Relaxed structures from a DFT study of Si on Hf's site next to Si on Hf's site in HfO2 (Pca21)

They can include metastable forms and reference structures, such as a clean host or a free molecule. Learned potentials proposed many of the starting structures, and made any amorphous part.

A periodic cell (Hf46O96Si2), relaxed in HSE06:
144
Lattice="-5.245 -10.0681 5.0615 -5.245 5.0341 -10.1229 5.245 -5.0341 -10.1229" pbc="T T T"
Hf -0.096 -1.062 -17.889
O -1.382 0.194 -16.601
O -1.427 -4.856 -16.453
O -0.745 -2.198 -16.092
Hf -2.418 -1.151 -15.274
Hf -2.468 -6.177 -15.164
Hf 0.159 -3.819 -15.214
Si -4.943 -8.65 -15.068
O -3.826 -0.183 -13.99
O -1.205 0.185 -14.001
O -3.827 -5.196 -13.895
O -1.224 -4.822 -13.929
O -4.521 -7.878 -13.533
O 0.733 -2.775 -13.496
O -1.906 -2.168 -13.461
O -1.918 -7.227 -13.414
O -4.548 -2.835 -13.393
Hf -2.741 -8.914 -12.659
Hf -0.22 -6.2 -12.672
Hf -0.176 -1.16 -12.698
Hf -2.834 1.192 -12.701
Hf -5.405 -6.221 -12.634
Hf 2.384 -3.913 -12.589
Hf -2.808 -3.817 -12.644
O 0.827 -4.89 -11.631
O -4.041 -10.245 -11.427
O -1.421 -9.903 -11.351
O 3.25 -5.371 -11.402
O -4.111 -5.19 -11.362
O -1.591 -4.877 -11.361
O -4.037 -0.145 -11.415
O -1.437 0.21 -11.418
O -3.37 -7.854 -10.944
O -0.734 -7.212 -10.866
O -3.376 -2.81 -10.869
O -0.742 -2.183 -10.931
O -3.411 2.305 -10.946
O -5.957 -7.204 -10.846
O 1.905 -2.828 -10.834
O -5.973 -2.157 -10.824
Hf -5.061 -8.879 -10.155
Hf -2.444 -11.28 -10.075
Hf 0.168 -8.828 -10.068
Si 2.885 -6.423 -10.102
Hf -2.498 -6.218 -10.109
Hf -5.112 -3.854 -10.093
Hf 0.114 -3.84 -10.137
Hf -2.45 -1.167 -10.147
Hf -5.066 1.169 -10.109
O 1.722 -5.309 -9.22
O 4.344 -4.619 -9.096
O -3.816 -10.211 -8.88
O -3.818 -0.179 -8.881
O -1.187 0.148 -8.852
O -1.171 -9.885 -8.825
O -3.813 -5.199 -8.825
O -1.148 -4.906 -8.844
O -6.45 -4.85 -8.816
O -6.436 0.209 -8.834
O 3.335 -7.074 -8.518
O -1.87 -2.225 -8.375
O -4.464 2.22 -8.377
O -1.91 -12.236 -8.259
O -4.513 -7.866 -8.347
O 0.729 -7.883 -8.279
O -1.907 -7.26 -8.336
O -7.138 -7.233 -8.327
O 0.753 -2.931 -8.323
O -4.525 -2.843 -8.307
O -7.189 -2.187 -8.278
Hf 2.538 -3.935 -7.8
Hf -0.16 -11.265 -7.562
Hf -2.789 -8.914 -7.567
Hf 2.496 -8.825 -7.594
Hf -0.198 -6.254 -7.558
Hf -5.436 -6.216 -7.575
Hf -2.792 -3.847 -7.565
Hf -5.433 -1.19 -7.576
Hf -0.139 -1.225 -7.584
Hf -2.783 1.141 -7.571
Hf -8.14 -3.834 -7.481
O 1.246 -5.218 -6.474
O -4.052 -0.172 -6.361
O -4.05 -10.256 -6.338
O 1.215 -10.249 -6.308
O -1.401 -9.973 -6.291
O -4.089 -5.203 -6.287
O -6.809 -4.925 -6.277
O -1.433 -4.874 -6.311
O -1.402 0.17 -6.298
O -3.316 -7.903 -5.784
O 1.905 -7.873 -5.81
O -5.93 -7.247 -5.777
O -0.728 -7.234 -5.795
O 1.93 -2.879 -5.793
O -3.348 -2.837 -5.792
O -5.994 -2.21 -5.797
O -0.721 -2.207 -5.839
O -3.318 2.176 -5.817
O -0.651 -12.469 -5.703
O -8.654 -2.853 -5.655
Hf -5.057 -8.922 -5.052
Hf 0.205 -3.844 -5.087
Hf -2.427 -11.301 -5.024
Hf 0.175 -8.9 -5.041
Hf -2.467 -6.209 -5.022
Hf -5.075 -3.839 -5.008
Hf -2.451 -1.175 -5.037
Hf -7.627 -6.303 -4.942
O -3.841 -0.19 -3.858
O -3.813 -10.289 -3.785
O -1.185 -9.885 -3.769
O -8.95 -5.202 -3.818
O -1.194 -4.856 -3.786
O -3.786 -5.205 -3.741
O -6.367 -4.887 -3.741
O -1.215 0.213 -3.702
O -4.508 -7.896 -3.267
O 0.674 -2.835 -3.256
O -1.888 -2.217 -3.322
O -1.912 -12.216 -3.217
O -7.074 -7.261 -3.219
O -1.905 -7.222 -3.248
O -4.513 -2.845 -3.242
Hf -2.786 -8.905 -2.513
Hf -5.349 -6.222 -2.451
Hf -0.179 -6.204 -2.523
Hf -2.761 -3.819 -2.5
Hf -0.283 -1.152 -2.374
O -4.044 -10.261 -1.222
O -1.445 -9.883 -1.235
O -4.03 -5.111 -1.209
O -1.426 -4.837 -1.237
O -3.36 -7.853 -0.757
O -5.937 -7.222 -0.683
O -3.298 -2.646 -0.644
O -0.797 -2.191 -0.601
Hf -2.473 -11.266 0.03
Hf -2.47 -6.212 0.043
Hf -5.075 -8.915 0.053
O -3.794 -5.17 1.307
O -3.835 -10.263 1.383
O -4.504 -7.826 1.751
O -4.562 -9.818 3.897

A periodic cell (Hf46O96Si2, charge -2), relaxed in HSE06:
144
Lattice="-5.245 -10.0681 5.0615 -5.245 5.0341 -10.1229 5.245 -5.0341 -10.1229" pbc="T T T"
Hf -0.166 -1.182 -17.721
O -1.403 -4.858 -16.465
O -1.332 0.249 -16.431
O -0.714 -2.165 -15.913
O -3.299 -2.942 -15.787
Hf -2.462 -6.203 -15.186
Hf 0.18 -3.866 -15.212
Hf -2.448 -1.131 -15.222
O -3.709 0.079 -14.035
O -3.843 -5.212 -13.907
O -1.228 -4.826 -13.939
O -1.161 0.168 -13.896
O -4.52 -7.889 -13.368
O -1.92 -7.194 -13.386
O 0.703 -2.861 -13.405
O -1.97 -2.138 -13.333
O -4.64 -2.943 -13.224
Hf -0.169 -6.182 -12.68
Hf 2.445 -3.883 -12.679
Hf -2.783 -8.884 -12.637
Hf -5.425 -6.219 -12.64
Hf -2.775 -3.849 -12.628
Hf -0.142 -1.193 -12.649
Hf -2.653 1.148 -12.539
O -4.007 -10.268 -11.39
O -1.404 -9.865 -11.373
O -4.015 -5.246 -11.375
O 1.22 -5.219 -11.422
O -1.401 -4.855 -11.421
O 3.848 -4.847 -11.396
O -1.294 0.19 -11.357
O -3.844 -0.191 -11.339
O -5.918 -2.193 -10.976
O -0.706 -7.199 -10.871
O 1.926 -2.863 -10.887
O -0.711 -2.191 -10.876
O -3.313 -7.906 -10.835
O -5.896 -7.167 -10.788
O -3.308 -2.921 -10.783
O -3.251 2.179 -10.742
Hf -5.037 1.151 -10.202
Hf -2.448 -11.243 -10.124
Hf -5.058 -8.896 -10.123
Hf 0.153 -8.854 -10.075
Hf -2.427 -6.212 -10.112
Hf 2.783 -6.193 -10.087
Hf -5.051 -3.919 -10.095
Hf 0.179 -3.869 -10.138
Hf -2.439 -1.18 -10.121
O -3.808 -10.246 -8.855
O 1.367 -5.207 -8.907
O 4.035 -4.856 -8.852
O -1.218 -4.839 -8.904
O -3.856 -0.21 -8.853
O -6.441 0.186 -8.874
O -1.204 -9.903 -8.844
O -3.85 -5.248 -8.845
O -6.47 -4.848 -8.835
O -1.216 0.177 -8.838
O -1.894 -7.257 -8.365
O 0.714 -2.843 -8.389
O -7.155 -2.188 -8.367
O -1.915 -12.252 -8.316
O -4.559 -7.905 -8.275
O -7.25 -7.2 -8.289
O 3.298 -7.189 -8.261
O -4.57 -2.874 -8.332
O -1.936 -2.185 -8.302
O -4.544 2.165 -8.312
O 0.685 -7.917 -8.241
Hf -0.171 -11.263 -7.594
Hf -2.782 -8.888 -7.58
Hf 2.45 -8.873 -7.558
Hf -5.437 -6.217 -7.571
Hf -8.05 -3.877 -7.602
Hf -2.797 -3.867 -7.579
Hf -5.412 -1.17 -7.608
Hf -2.798 1.162 -7.608
Hf -0.153 -6.155 -7.523
Hf 2.386 -3.861 -7.518
Hf -0.201 -1.271 -7.484
O 1.418 -5.442 -6.452
O -1.576 -5.049 -6.483
O -3.999 -10.27 -6.32
O 1.215 -10.284 -6.329
O -1.39 -9.885 -6.319
O -9.283 -5.224 -6.308
O -4.107 -5.22 -6.31
O -6.68 -4.847 -6.313
O -4.025 -0.193 -6.343
O -1.423 0.288 -6.304
O 1.971 -2.726 -5.947
O -0.693 -12.246 -5.793
O -3.31 -7.888 -5.77
O -5.945 -7.22 -5.772
O -8.57 -2.865 -5.79
O -3.362 -2.876 -5.782
O -5.971 -2.17 -5.795
O -0.773 -2.068 -5.789
O -3.336 2.182 -5.786
O -0.686 -7.215 -5.7
Hf 0.16 -8.929 -5.071
Hf -2.456 -6.163 -5.074
Hf -5.097 -3.849 -5.062
Hf -2.397 -1.213 -5.065
Hf 0.165 -13.931 -5.04
Hf -2.447 -11.271 -5.044
Hf -5.043 -8.916 -5.028
Hf -7.691 -6.192 -5.021
O -1.412 -4.573 -3.957
O -3.814 -10.251 -3.796
O -1.223 -9.876 -3.786
O -9.075 -5.207 -3.782
O -3.874 -5.246 -3.776
O -6.464 -4.83 -3.775
O -3.871 -0.177 -3.816
O -1.223 0.195 -3.774
O -1.867 -12.266 -3.289
O -4.564 -2.855 -3.257
O -4.513 -7.882 -3.237
O -7.148 -7.185 -3.207
O -1.872 -7.199 -3.162
Si 0.037 -4.772 -3.241
O -1.976 -2.082 -3.128
O 0.447 -3.259 -2.633
Hf -2.841 -8.944 -2.498
Hf -5.414 -6.198 -2.51
Hf -2.849 -3.835 -2.515
Hf -0.227 -1.202 -2.453
Si -0.394 -6.842 -2.45
O -4.042 -10.193 -1.261
O -1.407 -9.879 -1.26
O -4.052 -5.187 -1.243
O -1.459 -4.744 -1.237
O -3.321 -7.864 -0.705
O -5.927 -7.174 -0.684
O -3.361 -2.833 -0.668
O -0.69 -2.096 -0.579
Hf -2.485 -11.276 -0.014
Hf -5.103 -8.895 0.012
Hf -2.464 -6.142 -0.008
O -3.892 -10.346 1.292
O -3.822 -5.217 1.273
O -4.535 -7.919 1.821

A periodic cell (Hf46O96Si2), relaxed in DD-r2SCAN (21.2% exact exchange):
144
Lattice="-5.2256 -10.0338 5.043 -5.2256 5.0169 -10.086 5.2256 -5.0169 -10.086" pbc="T T T"
Hf -0.098 -1.06 -17.816
O -1.369 0.2 -16.532
O -1.415 -4.834 -16.387
O -0.739 -2.184 -16.017
Hf 0.158 -3.808 -15.15
Hf -2.412 -1.144 -15.212
Hf -2.459 -6.155 -15.103
Si -4.928 -8.622 -15.002
O -1.225 -4.799 -13.87
O -3.822 -0.189 -13.932
O -1.21 0.191 -13.942
O -3.82 -5.183 -13.84
O -4.51 -7.856 -13.469
O 0.727 -2.769 -13.431
O -1.905 -2.153 -13.395
O -1.918 -7.193 -13.349
O -4.538 -2.83 -13.329
Hf -2.823 1.186 -12.65
Hf -2.732 -8.882 -12.608
Hf -5.385 -6.197 -12.582
Hf -0.218 -6.177 -12.619
Hf -2.798 -3.805 -12.592
Hf -0.175 -1.153 -12.645
Hf 2.377 -3.898 -12.531
O 0.825 -4.875 -11.578
O -4.019 -10.218 -11.378
O -4.014 -0.149 -11.367
O -1.425 0.218 -11.369
O -1.409 -9.861 -11.303
O 3.235 -5.352 -11.344
O -4.091 -5.176 -11.315
O -1.582 -4.854 -11.312
O -3.355 -7.833 -10.889
O -0.735 -2.168 -10.876
O -3.398 2.295 -10.895
O -5.931 -7.172 -10.79
O -0.729 -7.18 -10.81
O -3.36 -2.805 -10.813
O 1.901 -2.825 -10.772
O -5.946 -2.142 -10.769
Hf -5.046 -8.851 -10.113
Si 2.868 -6.403 -10.054
Hf -2.493 -6.194 -10.067
Hf -5.095 -3.841 -10.05
Hf 0.109 -3.828 -10.092
Hf -2.443 -1.16 -10.104
Hf -5.05 1.163 -10.068
Hf -2.439 -11.238 -10.034
Hf 0.165 -8.801 -10.028
O 1.697 -5.3 -9.173
O 4.318 -4.598 -9.056
O -3.81 -10.179 -8.841
O -1.176 -9.845 -8.788
O -3.81 -5.186 -8.788
O -1.157 -4.881 -8.805
O -6.438 -4.824 -8.776
O -3.813 -0.184 -8.841
O -6.421 0.214 -8.797
O -1.191 0.156 -8.813
O 3.315 -7.044 -8.472
O -4.502 -7.845 -8.3
O -7.116 -7.202 -8.282
O -1.905 -7.225 -8.29
O 0.741 -2.927 -8.273
O -4.515 -2.839 -8.26
O -1.869 -2.209 -8.33
O -4.454 2.207 -8.331
O -1.909 -12.187 -8.213
O 0.721 -7.863 -8.235
O -7.167 -2.172 -8.232
Hf 2.529 -3.92 -7.764
Hf 2.486 -8.797 -7.559
Hf -0.159 -11.223 -7.531
Hf -2.778 -8.883 -7.534
Hf -5.416 -6.193 -7.542
Hf -0.19 -6.226 -7.534
Hf -2.781 -3.836 -7.533
Hf -5.411 -1.183 -7.543
Hf -0.139 -1.218 -7.549
Hf -2.773 1.136 -7.537
Hf -8.11 -3.821 -7.447
O 1.25 -5.205 -6.443
O -4.027 -10.228 -6.307
O 1.216 -10.217 -6.281
O -1.389 -9.932 -6.263
O -4.065 -5.191 -6.26
O -1.418 -4.849 -6.285
O -4.03 -0.178 -6.329
O -1.391 0.176 -6.268
O -6.775 -4.899 -6.245
O 1.903 -7.852 -5.773
O -0.718 -7.2 -5.764
O 1.929 -2.876 -5.757
O -3.33 -2.834 -5.756
O -5.967 -2.195 -5.761
O -0.714 -2.19 -5.8
O -3.302 2.163 -5.781
O -0.646 -12.425 -5.672
O -3.299 -7.883 -5.746
O -5.905 -7.214 -5.74
O -8.619 -2.848 -5.618
Hf 0.2 -3.833 -5.064
Hf -2.42 -11.258 -5.002
Hf -5.04 -8.893 -5.028
Hf 0.172 -8.868 -5.019
Hf -2.456 -6.185 -5.003
Hf -5.059 -3.83 -4.987
Hf -2.443 -1.169 -5.011
Hf -7.603 -6.275 -4.919
O -3.807 -10.259 -3.766
O -1.188 -9.846 -3.751
O -8.925 -5.185 -3.799
O -1.198 -4.834 -3.768
O -3.832 -0.194 -3.833
O -3.781 -5.194 -3.724
O -6.351 -4.864 -3.721
O -1.216 0.217 -3.678
O -1.886 -2.205 -3.295
O -1.911 -12.168 -3.191
O -4.499 -7.876 -3.239
O -7.057 -7.228 -3.193
O -1.904 -7.191 -3.223
O -4.504 -2.842 -3.216
O 0.665 -2.832 -3.23
Hf -2.776 -8.876 -2.499
Hf -0.178 -6.179 -2.51
Hf -2.752 -3.809 -2.489
Hf -5.33 -6.199 -2.437
Hf -0.282 -1.15 -2.355
O -4.023 -10.231 -1.21
O -1.434 -9.843 -1.224
O -4.009 -5.099 -1.2
O -1.415 -4.814 -1.229
O -3.344 -7.832 -0.74
O -5.912 -7.19 -0.665
O -3.286 -2.641 -0.63
O -0.794 -2.179 -0.578
Hf -2.467 -11.225 0.036
Hf -2.463 -6.188 0.048
Hf -5.058 -8.886 0.059
O -3.789 -5.157 1.307
O -3.829 -10.235 1.388
O -4.491 -7.804 1.758
O -4.544 -9.787 3.896

A periodic cell (Hf46O96Si2, charge -2), relaxed in DD-r2SCAN (21.2% exact exchange):
144
Lattice="-5.2256 -10.0338 5.043 -5.2256 5.0169 -10.086 5.2256 -5.0169 -10.086" pbc="T T T"
Hf -0.168 -1.174 -17.657
O -1.393 -4.834 -16.405
O -1.325 0.253 -16.372
O -0.706 -2.15 -15.844
O -3.282 -2.935 -15.717
Hf 0.177 -3.854 -15.156
Hf -2.44 -1.125 -15.164
Hf -2.456 -6.178 -15.129
O -3.699 0.086 -13.992
O -3.84 -5.196 -13.856
O -1.233 -4.801 -13.888
O -1.162 0.174 -13.846
O -4.512 -7.867 -13.308
O -1.922 -7.16 -13.325
O 0.693 -2.857 -13.344
O -1.97 -2.12 -13.272
O -4.629 -2.931 -13.166
Hf -2.775 -8.854 -12.591
Hf -5.406 -6.194 -12.593
Hf -0.171 -6.157 -12.633
Hf 2.436 -3.87 -12.633
Hf -2.767 -3.834 -12.582
Hf -0.142 -1.185 -12.602
Hf -2.645 1.143 -12.495
O 1.221 -5.206 -11.38
O -1.391 -4.83 -11.38
O 3.841 -4.823 -11.355
O -3.989 -10.236 -11.348
O -1.396 -9.824 -11.33
O -3.996 -5.228 -11.334
O -3.826 -0.196 -11.3
O -1.285 0.197 -11.317
O -5.892 -2.172 -10.93
O -3.299 -7.882 -10.785
O -0.701 -7.165 -10.82
O 1.923 -2.859 -10.837
O -0.704 -2.175 -10.825
O -5.873 -7.134 -10.737
O -3.292 -2.915 -10.731
O -3.236 2.165 -10.692
Hf -5.022 1.146 -10.165
Hf -2.442 -11.203 -10.087
Hf -5.043 -8.865 -10.085
Hf -2.423 -6.186 -10.076
Hf 2.77 -6.167 -10.051
Hf -5.037 -3.903 -10.058
Hf 0.175 -3.856 -10.102
Hf -2.431 -1.174 -10.082
Hf 0.147 -8.823 -10.037
O 1.351 -5.196 -8.875
O -1.225 -4.813 -8.871
O -3.802 -10.215 -8.822
O -1.209 -9.863 -8.811
O -3.846 -5.234 -8.813
O -6.455 -4.825 -8.804
O 4.008 -4.83 -8.82
O -3.85 -0.212 -8.823
O -6.427 0.193 -8.84
O -1.219 0.183 -8.806
O 0.705 -2.839 -8.351
O -1.915 -12.203 -8.274
O -1.894 -7.224 -8.325
O -4.56 -2.869 -8.291
O -7.134 -2.173 -8.327
O -1.936 -2.167 -8.255
O -4.535 2.152 -8.27
O -4.549 -7.883 -8.233
O 0.674 -7.896 -8.197
O -7.23 -7.167 -8.246
O 3.279 -7.157 -8.222
Hf -0.172 -11.22 -7.565
Hf -2.773 -8.857 -7.551
Hf -8.02 -3.863 -7.573
Hf -2.787 -3.855 -7.551
Hf -5.393 -1.162 -7.579
Hf -2.788 1.157 -7.581
Hf 2.441 -8.843 -7.532
Hf -5.418 -6.192 -7.544
Hf -0.156 -6.131 -7.497
Hf 2.375 -3.849 -7.491
Hf -0.197 -1.265 -7.452
O -1.566 -5.024 -6.455
O 1.414 -5.427 -6.428
O 1.215 -10.251 -6.306
O -3.98 -10.238 -6.296
O -1.381 -9.845 -6.296
O -9.243 -5.212 -6.286
O -4.087 -5.205 -6.287
O -6.651 -4.824 -6.291
O -4.004 -0.197 -6.32
O -1.412 0.29 -6.283
O 1.965 -2.725 -5.914
O -0.687 -12.196 -5.759
O -8.536 -2.86 -5.757
O -3.347 -2.87 -5.75
O -5.946 -2.155 -5.762
O -3.319 2.169 -5.753
O -3.294 -7.865 -5.737
O -5.921 -7.187 -5.739
O -0.682 -7.182 -5.668
O -0.758 -2.054 -5.749
Hf 0.158 -8.896 -5.052
Hf -2.45 -6.138 -5.054
Hf 0.16 -13.885 -5.022
Hf -2.441 -11.229 -5.024
Hf -5.027 -8.884 -5.007
Hf -7.666 -6.169 -5.004
Hf -5.081 -3.837 -5.043
Hf -2.392 -1.206 -5.045
O -1.415 -4.546 -3.946
O -3.809 -10.22 -3.778
O -1.228 -9.832 -3.772
O -9.052 -5.193 -3.769
O -3.868 -5.23 -3.762
O -6.45 -4.807 -3.762
O -3.864 -0.181 -3.803
O -1.226 0.2 -3.761
O -1.869 -12.214 -3.265
O -4.503 -7.858 -3.215
O -7.13 -7.153 -3.184
Si 0.032 -4.748 -3.249
O -4.557 -2.85 -3.234
O -1.871 -7.162 -3.139
O -1.978 -2.067 -3.103
O 0.44 -3.249 -2.62
Hf -2.83 -8.912 -2.49
Hf -5.397 -6.173 -2.499
Hf -2.843 -3.82 -2.503
Si -0.393 -6.809 -2.438
Hf -0.223 -1.197 -2.447
O -4.021 -10.161 -1.254
O -1.397 -9.837 -1.255
O -4.037 -5.171 -1.238
O -1.456 -4.722 -1.232
O -3.305 -7.842 -0.692
O -5.902 -7.142 -0.671
O -3.348 -2.827 -0.653
O -0.683 -2.083 -0.567
Hf -2.48 -11.235 -0.013
Hf -5.085 -8.865 0.013
Hf -2.458 -6.119 -0.008
O -3.886 -10.311 1.287
O -3.818 -5.203 1.269
O -4.525 -7.896 1.826

A periodic cell (Hf46O96Si2), relaxed in r2SCAN:
144
Lattice="-5.2462 -10.0603 5.0588 -5.2462 5.0301 -10.1176 5.2462 -5.0301 -10.1176" pbc="T T T"
Hf -0.098 -1.063 -17.873
O -1.379 0.203 -16.584
O -1.425 -4.844 -16.436
O -0.738 -2.188 -16.063
Hf -2.421 -1.147 -15.263
Hf -2.469 -6.169 -15.152
Hf 0.159 -3.817 -15.2
Si -4.945 -8.645 -15.051
O -3.835 -0.193 -13.976
O -1.212 0.194 -13.987
O -3.83 -5.198 -13.88
O -1.225 -4.81 -13.911
O -4.531 -7.875 -13.507
O 0.726 -2.777 -13.471
O -1.928 -7.212 -13.388
O -4.558 -2.837 -13.37
O -1.916 -2.158 -13.436
Hf -0.219 -6.195 -12.661
Hf -0.176 -1.155 -12.689
Hf -2.836 1.188 -12.695
Hf -2.741 -8.907 -12.649
Hf -5.407 -6.213 -12.622
Hf 2.386 -3.909 -12.573
Hf -2.809 -3.813 -12.634
O 0.825 -4.889 -11.612
O -4.038 -10.247 -11.416
O 3.247 -5.363 -11.384
O -4.034 -0.152 -11.403
O -1.435 0.222 -11.404
O -1.419 -9.886 -11.336
O -4.113 -5.192 -11.347
O -1.593 -4.863 -11.345
O -3.365 -7.855 -10.922
O -0.735 -2.172 -10.911
O -3.409 2.3 -10.928
O -5.954 -7.192 -10.823
O -0.729 -7.197 -10.842
O -3.371 -2.812 -10.845
O 1.911 -2.834 -10.805
O -5.968 -2.148 -10.803
Hf -2.446 -11.269 -10.067
Hf -5.065 -8.875 -10.148
Hf 0.167 -8.823 -10.062
Si 2.882 -6.419 -10.085
Hf -2.503 -6.211 -10.099
Hf -5.116 -3.851 -10.083
Hf 0.106 -3.835 -10.123
Hf -2.452 -1.162 -10.14
Hf -5.069 1.165 -10.102
O 1.703 -5.314 -9.201
O 4.331 -4.616 -9.085
O -3.821 -10.207 -8.87
O -3.824 -0.186 -8.868
O -1.175 -9.868 -8.814
O -3.82 -5.201 -8.813
O -1.157 -4.892 -8.831
O -6.458 -4.835 -8.8
O -6.441 0.216 -8.823
O -1.192 0.158 -8.839
O 3.327 -7.067 -8.492
O -1.878 -2.215 -8.356
O -4.474 2.213 -8.354
O -4.522 -7.866 -8.326
O 0.723 -7.882 -8.262
O -7.146 -7.22 -8.305
O -1.916 -7.244 -8.314
O 0.744 -2.933 -8.296
O -4.534 -2.845 -8.285
O -7.197 -2.179 -8.258
O -1.919 -12.219 -8.239
Hf 2.538 -3.933 -7.793
Hf -0.161 -11.253 -7.556
Hf -2.789 -8.908 -7.56
Hf 2.495 -8.82 -7.585
Hf -5.437 -6.21 -7.567
Hf -0.192 -6.242 -7.559
Hf -2.793 -3.845 -7.559
Hf -5.434 -1.186 -7.569
Hf -0.14 -1.221 -7.575
Hf -2.785 1.138 -7.563
Hf -8.141 -3.832 -7.473
O 1.251 -5.219 -6.463
O -4.047 -10.258 -6.327
O 1.216 -10.247 -6.297
O -1.399 -9.956 -6.28
O -4.085 -5.206 -6.277
O -6.806 -4.911 -6.261
O -1.428 -4.86 -6.302
O -4.051 -0.179 -6.347
O -1.401 0.179 -6.286
O -3.31 -7.904 -5.764
O 1.913 -7.872 -5.79
O -5.924 -7.233 -5.756
O -0.718 -7.218 -5.78
O 1.938 -2.883 -5.77
O -3.341 -2.841 -5.774
O -5.989 -2.201 -5.778
O -0.714 -2.196 -5.817
O -3.313 2.17 -5.798
O -0.649 -12.456 -5.691
O -8.65 -2.854 -5.635
Hf 0.202 -3.843 -5.083
Hf -2.428 -11.289 -5.019
Hf -5.059 -8.918 -5.047
Hf 0.173 -8.892 -5.036
Hf -2.466 -6.201 -5.021
Hf -5.079 -3.839 -5.005
Hf -2.453 -1.172 -5.029
Hf -7.631 -6.296 -4.937
O -3.817 -10.288 -3.776
O -1.188 -9.871 -3.759
O -8.96 -5.196 -3.816
O -1.199 -4.844 -3.778
O -3.843 -0.197 -3.843
O -3.791 -5.21 -3.734
O -6.372 -4.874 -3.729
O -1.216 0.221 -3.689
O -1.896 -2.211 -3.306
O -1.919 -12.203 -3.201
O -4.52 -7.897 -3.248
O -7.088 -7.246 -3.201
O -1.913 -7.211 -3.233
O -4.523 -2.849 -3.227
O 0.666 -2.84 -3.239
Hf -2.787 -8.899 -2.509
Hf -0.179 -6.196 -2.521
Hf -2.763 -3.819 -2.5
Hf -5.35 -6.216 -2.447
Hf -0.281 -1.152 -2.367
O -4.044 -10.26 -1.213
O -1.445 -9.867 -1.225
O -4.029 -5.114 -1.202
O -1.425 -4.824 -1.23
O -3.354 -7.853 -0.741
O -5.933 -7.21 -0.667
O -3.298 -2.65 -0.634
O -0.792 -2.182 -0.579
Hf -2.476 -11.255 0.036
Hf -2.472 -6.205 0.045
Hf -5.077 -8.91 0.057
O -3.798 -5.172 1.314
O -3.839 -10.264 1.393
O -4.512 -7.824 1.764
O -4.565 -9.813 3.901
